Relaxed structures: I-42d ZnSnP2(101) on P63/mmc MoSe2(0001)

2 cells of ZnSnP2(101) on 8 of MoSe2(0001), with [010] along [1-100]; the film is strained by +5.0% and +1.8% in the plane and −2.0% along its normal. The learned potential PET-MAD placed the film on the substrate, for up to three pairs of terminations. DFT then relaxed up to 6 Å on each side of the interface, with the rest of the substrate held and the rest of the film rigid, and the same atoms of each slab alone.

The interface (32 Mo, 40 P, 64 Se, 20 Sn and 20 Zn atoms), relaxed in r2SCAN+rVV10:
176
Lattice="0 5.733 0 -13.2399 0 0 0 0 64" pbc="T T F"
Se -11.58 0.955 6.823
Se -8.27 0.955 6.823
Se -4.96 0.955 6.823
Se -1.65 0.955 6.823
Se -13.235 3.822 6.823
Se -9.925 3.822 6.823
Se -6.615 3.822 6.823
Se -3.305 3.822 6.823
Mo -13.237 1.91 8.477
Mo -9.927 1.91 8.477
Mo -6.617 1.91 8.477
Mo -3.307 1.91 8.477
Mo -11.582 4.777 8.477
Mo -8.272 4.777 8.477
Mo -4.962 4.777 8.477
Mo -1.652 4.777 8.477
Se -11.582 0.954 10.126
Se -8.272 0.954 10.126
Se -4.962 0.954 10.126
Se -1.653 0.954 10.126
Se -13.237 3.821 10.126
Se -9.928 3.821 10.126
Se -6.617 3.821 10.126
Se -3.307 3.821 10.126
Se -9.93 1.911 13.411
Se -6.62 1.911 13.411
Se -3.31 1.911 13.411
Se 0 1.911 13.411
Se -11.585 4.777 13.411
Se -8.275 4.777 13.411
Se -4.965 4.777 13.411
Se -1.655 4.777 13.411
Mo -11.585 0.956 15.07
Mo -8.275 0.956 15.07
Mo -4.965 0.956 15.07
Mo -1.655 0.956 15.07
Mo -9.93 3.822 15.07
Mo -6.62 3.822 15.07
Mo -3.31 3.822 15.07
Mo 0 3.822 15.07
Se -9.93 1.911 16.73
Se -6.62 1.911 16.73
Se -3.31 1.911 16.73
Se 0 1.911 16.73
Se -11.585 4.777 16.73
Se -8.275 4.777 16.73
Se -4.965 4.777 16.73
Se -1.655 4.777 16.73
Se -11.585 0.956 19.974
Se -8.275 0.956 19.974
Se -4.965 0.956 19.974
Se -1.655 0.956 19.974
Se -9.93 3.822 19.974
Se -6.62 3.822 19.974
Se -3.31 3.822 19.974
Se 0 3.822 19.974
Mo -9.93 1.911 21.633
Mo -6.62 1.911 21.633
Mo -3.31 1.911 21.633
Mo 0 1.911 21.633
Mo -11.585 4.777 21.633
Mo -8.275 4.777 21.633
Mo -4.965 4.777 21.633
Mo -1.655 4.777 21.633
Se -11.585 0.956 23.293
Se -8.275 0.956 23.293
Se -4.965 0.956 23.293
Se -1.655 0.956 23.293
Se -9.93 3.822 23.293
Se -6.62 3.822 23.293
Se -3.31 3.822 23.293
Se 0 3.822 23.293
Se -13.23 1.889 26.538
Se -9.947 1.894 26.544
Se -6.643 1.901 26.514
Se -3.301 1.896 26.508
Se -1.647 4.747 26.532
Se -8.296 4.755 26.537
Se -4.976 4.761 26.518
Se -11.589 4.753 26.558
Mo -11.591 0.933 28.21
Mo -8.286 0.936 28.185
Mo -1.653 0.932 28.176
Mo -4.972 0.961 28.155
Mo -9.936 3.797 28.213
Mo -6.635 3.804 28.183
Mo -3.316 3.799 28.177
Mo -0.004 3.788 28.207
Se -6.63 1.889 29.834
Se -3.304 1.881 29.82
Se -4.976 4.797 29.803
Se -1.675 4.752 29.845
Se -9.931 1.882 29.865
Se -0.013 1.88 29.866
Se -11.592 4.751 29.869
Se -8.273 4.765 29.857
P -4.781 3.067 32.415
Zn -3.204 4.635 32.647
P -8.527 3.136 33.443
P -1.827 0.476 33.494
Zn -6.458 4.266 33.506
Sn -3.873 1.761 34.326
P -12.509 3.105 34.642
Sn -10.364 4.324 34.665
P -5.861 0.261 34.937
Sn -1.172 4.676 35.431
Sn -7.811 1.773 35.468
P -9.873 0.457 36.234
P -3.189 3.27 36.254
Zn -11.834 1.867 36.654
Zn -5.13 4.629 36.755
P -0.49 0.512 37.315
P -7.123 3.361 37.334
Zn -2.44 1.797 37.944
Zn -9.072 4.66 37.961
P -4.371 0.402 38.447
P -10.991 3.269 38.447
Sn -6.405 1.797 39.178
Sn -13.025 4.663 39.178
P -8.392 0.283 39.79
P -1.772 3.149 39.79
Sn -10.374 1.798 40.406
Sn -3.754 4.665 40.406
P -12.411 0.405 41.133
P -5.791 3.271 41.133
Zn -1.107 1.798 41.643
Zn -7.727 4.664 41.643
P -3.09 0.514 42.26
P -9.709 3.381 42.26
Zn -5.077 1.798 42.875
Zn -11.697 4.665 42.875
P -7.01 0.402 43.385
P -0.39 3.269 43.385
Sn -9.044 1.797 44.116
Sn -2.424 4.663 44.116
P -11.031 0.283 44.728
P -4.411 3.149 44.728
Sn -13.013 1.798 45.343
Sn -6.393 4.665 45.343
P -1.81 0.405 46.071
P -8.43 3.271 46.071
Zn -3.746 1.798 46.581
Zn -10.366 4.664 46.581
P -5.729 0.514 47.198
P -12.349 3.381 47.198
Zn -7.716 1.798 47.812
Zn -1.096 4.665 47.812
P -9.649 0.402 48.322
P -3.029 3.269 48.322
Sn -11.683 1.797 49.053
Sn -5.063 4.663 49.053
P -0.43 0.283 49.666
P -7.05 3.149 49.666
Sn -2.412 1.798 50.281
Sn -9.033 4.665 50.281
P -4.449 0.405 51.009
P -11.069 3.271 51.009
Zn -6.385 1.798 51.519
Zn -13.005 4.664 51.519
P -8.333 0.491 52.133
P -1.706 3.376 52.14
Zn -10.33 1.771 52.719
Zn -3.595 4.729 52.786
P -12.25 0.387 53.232
P -5.565 3.328 53.206
Sn -1.024 1.814 54.031
Sn -7.627 4.625 53.986
P -9.584 3.125 54.551
P -2.937 0.243 54.788
Sn -5.069 1.482 54.786
Sn -11.537 4.667 55.197
P -6.9 0.281 55.987
Zn -9.009 1.369 56.005
P -0.322 3.315 55.988
Zn -12.123 1.76 56.743
P -10.642 0.171 57.195

The strained slab of I-42d ZnSnP2(101) alone (40 P, 20 Sn and 20 Zn atoms), relaxed in r2SCAN+rVV10:
80
Lattice="0 5.733 0 -13.2399 0 0 0 0 38.4" pbc="T T F"
P -4.796 3.034 6.727
Zn -3.3 4.61 7.178
P -1.862 0.434 7.929
P -8.514 3.134 7.951
Zn -6.409 4.224 7.951
Sn -3.89 1.791 8.715
P -12.503 3.112 9.139
Sn -10.346 4.315 9.18
P -5.843 0.257 9.38
Sn -7.797 1.752 9.948
Sn -1.181 4.68 9.898
P -9.867 0.46 10.73
P -3.193 3.253 10.69
Zn -11.84 1.862 11.135
Zn -5.112 4.634 11.21
P -0.496 0.511 11.786
P -7.105 3.355 11.798
Zn -2.447 1.798 12.404
Zn -9.058 4.648 12.436
P -4.365 0.396 12.915
P -10.985 3.262 12.915
Sn -6.399 1.79 13.646
Sn -13.019 4.657 13.646
P -8.386 0.277 14.259
P -1.766 3.143 14.259
Sn -10.368 1.792 14.874
Sn -3.748 4.659 14.874
P -12.405 0.398 15.601
P -5.785 3.265 15.601
Zn -1.101 1.791 16.111
Zn -7.721 4.658 16.111
P -3.084 0.508 16.729
P -9.704 3.375 16.729
Zn -5.071 1.792 17.343
Zn -11.691 4.659 17.343
P -7.004 0.396 17.853
P -0.384 3.262 17.853
Sn -9.038 1.79 18.584
Sn -2.418 4.657 18.584
P -11.025 0.277 19.196
P -4.405 3.143 19.196
Sn -13.007 1.792 19.812
Sn -6.387 4.659 19.812
P -1.804 0.398 20.539
P -8.424 3.265 20.539
Zn -3.74 1.791 21.049
Zn -10.36 4.658 21.049
P -5.723 0.508 21.666
P -12.343 3.375 21.666
Zn -7.71 1.792 22.281
Zn -1.09 4.659 22.281
P -9.643 0.396 22.791
P -3.023 3.262 22.791
Sn -11.677 1.79 23.522
Sn -5.057 4.657 23.522
P -0.424 0.277 24.134
P -7.044 3.143 24.134
Sn -2.406 1.792 24.75
Sn -9.027 4.659 24.75
P -4.443 0.398 25.477
P -11.063 3.265 25.477
Zn -6.379 1.791 25.987
Zn -12.999 4.658 25.987
P -8.327 0.485 26.602
P -1.7 3.37 26.609
Zn -10.324 1.765 27.188
Zn -3.589 4.722 27.254
P -12.244 0.381 27.701
P -5.559 3.322 27.674
Sn -1.018 1.808 28.499
Sn -7.621 4.619 28.454
P -9.578 3.119 29.019
P -2.931 0.237 29.257
Sn -5.063 1.476 29.254
Sn -11.531 4.661 29.666
P -6.894 0.275 30.455
Zn -9.003 1.363 30.473
P -0.316 3.309 30.456
Zn -12.117 1.754 31.211
P -10.636 0.165 31.663

The interface (32 Mo, 40 P, 64 Se, 20 Sn and 20 Zn atoms), relaxed in r2SCAN+rVV10:
176
Lattice="0 5.733 0 -13.2399 0 0 0 0 64" pbc="T T F"
Se -11.58 0.955 7.192
Se -8.27 0.955 7.192
Se -4.96 0.955 7.192
Se -1.65 0.955 7.192
Se -13.235 3.822 7.192
Se -9.925 3.822 7.192
Se -6.615 3.822 7.192
Se -3.305 3.822 7.192
Mo -13.237 1.91 8.847
Mo -9.927 1.91 8.847
Mo -6.617 1.91 8.847
Mo -3.307 1.91 8.847
Mo -11.582 4.777 8.847
Mo -8.272 4.777 8.847
Mo -4.962 4.777 8.847
Mo -1.652 4.777 8.847
Se -11.582 0.954 10.496
Se -8.272 0.954 10.496
Se -4.962 0.954 10.496
Se -1.653 0.954 10.496
Se -13.237 3.821 10.496
Se -9.928 3.821 10.496
Se -6.617 3.821 10.496
Se -3.307 3.821 10.496
Se -9.93 1.911 13.78
Se -6.62 1.911 13.78
Se -3.31 1.911 13.78
Se 0 1.911 13.78
Se -11.585 4.777 13.78
Se -8.275 4.777 13.78
Se -4.965 4.777 13.78
Se -1.655 4.777 13.78
Mo -11.585 0.956 15.44
Mo -8.275 0.956 15.44
Mo -4.965 0.956 15.44
Mo -1.655 0.956 15.44
Mo -9.93 3.822 15.44
Mo -6.62 3.822 15.44
Mo -3.31 3.822 15.44
Mo 0 3.822 15.44
Se -9.93 1.911 17.099
Se -6.62 1.911 17.099
Se -3.31 1.911 17.099
Se 0 1.911 17.099
Se -11.585 4.777 17.099
Se -8.275 4.777 17.099
Se -4.965 4.777 17.099
Se -1.655 4.777 17.099
Se -11.585 0.956 20.343
Se -8.275 0.956 20.343
Se -4.965 0.956 20.343
Se -1.655 0.956 20.343
Se -9.93 3.822 20.343
Se -6.62 3.822 20.343
Se -3.31 3.822 20.343
Se 0 3.822 20.343
Mo -9.93 1.911 22.003
Mo -6.62 1.911 22.003
Mo -3.31 1.911 22.003
Mo 0 1.911 22.003
Mo -11.585 4.777 22.003
Mo -8.275 4.777 22.003
Mo -4.965 4.777 22.003
Mo -1.655 4.777 22.003
Se -11.585 0.956 23.662
Se -8.275 0.956 23.662
Se -4.965 0.956 23.662
Se -1.655 0.956 23.662
Se -9.93 3.822 23.662
Se -6.62 3.822 23.662
Se -3.31 3.822 23.662
Se 0 3.822 23.662
Se -13.228 1.917 26.906
Se -9.915 1.925 26.878
Se -6.573 1.942 26.91
Se -3.283 1.931 26.939
Se -11.575 4.78 26.876
Se -8.237 4.794 26.925
Se -4.92 4.803 26.929
Se -1.641 4.792 26.925
Mo -11.558 0.951 28.541
Mo -8.253 1.003 28.545
Mo -9.935 3.827 28.538
Mo -4.94 0.975 28.592
Mo -1.625 0.967 28.586
Mo -13.213 3.833 28.56
Mo -6.559 3.847 28.582
Mo -3.279 3.841 28.598
Se -13.193 1.919 30.22
Se -9.923 1.925 30.209
Se -6.611 1.939 30.212
Se -11.564 4.776 30.192
Se -8.255 4.822 30.192
Se -3.271 1.922 30.254
Se -4.924 4.804 30.264
Se -1.609 4.788 30.256
P -7.935 5.632 32.38
Zn -10.036 0.715 33.177
P -5.383 2.357 33.215
P -12.099 5.401 33.237
Zn -3.774 3.908 33.545
Sn -0.806 1.405 33.651
Sn -7.35 3.793 34.041
P -9.402 2.422 34.658
P -2.601 5.416 34.693
Sn -11.432 3.988 35.216
Sn -4.699 1.027 35.286
P -0.11 2.488 35.931
P -6.749 5.372 35.963
Zn -8.669 1.056 36.497
Zn -1.961 3.91 36.483
P -3.98 2.646 37.096
P -10.608 5.493 37.093
Zn -12.57 1.075 37.677
Zn -5.948 3.92 37.711
P -7.863 2.525 38.207
P -1.243 5.391 38.207
Sn -3.277 1.053 38.938
Sn -9.897 3.919 38.938
P -11.883 2.405 39.55
P -5.263 5.272 39.55
Sn -7.246 1.055 40.166
Sn -0.626 3.921 40.166
P -2.663 2.527 40.893
P -9.283 5.394 40.893
Zn -11.218 1.054 41.403
Zn -4.598 3.92 41.403
P -6.581 2.637 42.021
P -13.201 5.503 42.021
Zn -1.949 1.055 42.635
Zn -8.569 3.921 42.635
P -10.502 2.525 43.145
P -3.882 5.391 43.145
Sn -5.916 1.053 43.876
Sn -12.536 3.919 43.876
P -1.282 2.405 44.488
P -7.902 5.272 44.488
Sn -9.885 1.055 45.104
Sn -3.265 3.921 45.104
P -5.302 2.527 45.831
P -11.922 5.394 45.831
Zn -0.618 1.054 46.341
Zn -7.238 3.92 46.341
P -9.22 2.637 46.959
P -2.6 5.503 46.959
Zn -4.588 1.055 47.573
Zn -11.208 3.921 47.573
P -13.141 2.525 48.083
P -6.521 5.391 48.083
Sn -8.555 1.053 48.814
Sn -1.935 3.919 48.814
P -3.921 2.405 49.426
P -10.541 5.272 49.426
Sn -12.524 1.055 50.041
Sn -5.904 3.921 50.041
P -7.941 2.527 50.769
P -1.321 5.394 50.769
Zn -3.257 1.054 51.279
Zn -9.877 3.92 51.279
P -11.815 2.619 51.875
P -5.202 5.5 51.891
Zn -7.217 1.024 52.501
Zn -0.543 3.907 52.485
P -2.44 2.48 52.976
P -9.074 5.339 53.027
Sn -4.411 3.919 53.73
Sn -11.043 1.062 53.756
P -6.539 2.54 54.291
P -13.043 5.277 54.293
Sn -1.734 1.071 55.017
Zn -5.266 1.01 55.337
Sn -8.536 4.114 55.271
Zn -12.535 3.474 55.744
P -10.44 2.402 55.774
P -3.665 5.228 55.792
P -1.164 2.65 56.794

The strained slab of I-42d ZnSnP2(101) alone (40 P, 20 Sn and 20 Zn atoms), relaxed in r2SCAN+rVV10:
80
Lattice="0 5.733 0 -13.2399 0 0 0 0 38.4" pbc="T T F"
P -7.946 5.595 6.94
P -5.492 2.372 7.914
P -11.935 5.326 7.896
Zn -9.838 0.64 7.954
Zn -3.868 3.895 8.314
Sn -0.618 1.264 8.417
Sn -7.39 3.952 8.714
P -9.357 2.447 9.399
P -2.619 5.423 9.389
Sn -11.367 3.977 9.93
Sn -4.728 1.077 9.976
P -0.086 2.518 10.653
P -6.709 5.384 10.734
Zn -8.618 1.07 11.212
Zn -1.952 3.931 11.191
P -3.955 2.661 11.809
P -10.58 5.514 11.811
Zn -12.535 1.08 12.395
Zn -5.91 3.933 12.43
P -7.831 2.546 12.922
P -1.211 5.413 12.922
Sn -3.245 1.074 13.653
Sn -9.865 3.941 13.653
P -11.852 2.427 14.266
P -5.232 5.293 14.266
Sn -7.215 1.076 14.881
Sn -0.595 3.943 14.881
P -2.631 2.549 15.608
P -9.251 5.415 15.608
Zn -11.187 1.075 16.119
Zn -4.567 3.942 16.119
P -6.55 2.658 16.736
P -13.17 5.525 16.736
Zn -1.917 1.076 17.35
Zn -8.537 3.943 17.35
P -10.47 2.546 17.86
P -3.85 5.413 17.86
Sn -5.885 1.074 18.591
Sn -12.505 3.941 18.591
P -1.251 2.427 19.203
P -7.871 5.293 19.203
Sn -9.854 1.076 19.819
Sn -3.234 3.943 19.819
P -5.271 2.549 20.546
P -11.89 5.415 20.546
Zn -0.586 1.075 21.056
Zn -7.206 3.942 21.056
P -9.189 2.658 21.674
P -2.569 5.525 21.674
Zn -4.556 1.076 22.288
Zn -11.176 3.943 22.288
P -13.109 2.546 22.798
P -6.49 5.413 22.798
Sn -8.524 1.074 23.529
Sn -1.904 3.941 23.529
P -3.89 2.427 24.141
P -10.51 5.293 24.141
Sn -12.493 1.076 24.756
Sn -5.873 3.943 24.756
P -7.91 2.549 25.484
P -1.29 5.415 25.484
Zn -3.225 1.075 25.994
Zn -9.845 3.942 25.994
P -11.783 2.64 26.59
P -5.171 5.521 26.606
Zn -7.185 1.045 27.216
Zn -0.512 3.929 27.2
P -2.409 2.501 27.691
P -9.042 5.36 27.742
Sn -4.379 3.941 28.445
Sn -11.011 1.083 28.471
P -6.508 2.562 29.007
P -13.011 5.298 29.008
Sn -1.703 1.093 29.732
Sn -8.505 4.136 29.986
Zn -5.235 1.031 30.052
P -10.409 2.424 30.489
Zn -12.504 3.495 30.459
P -3.634 5.249 30.507
P -1.133 2.672 31.509
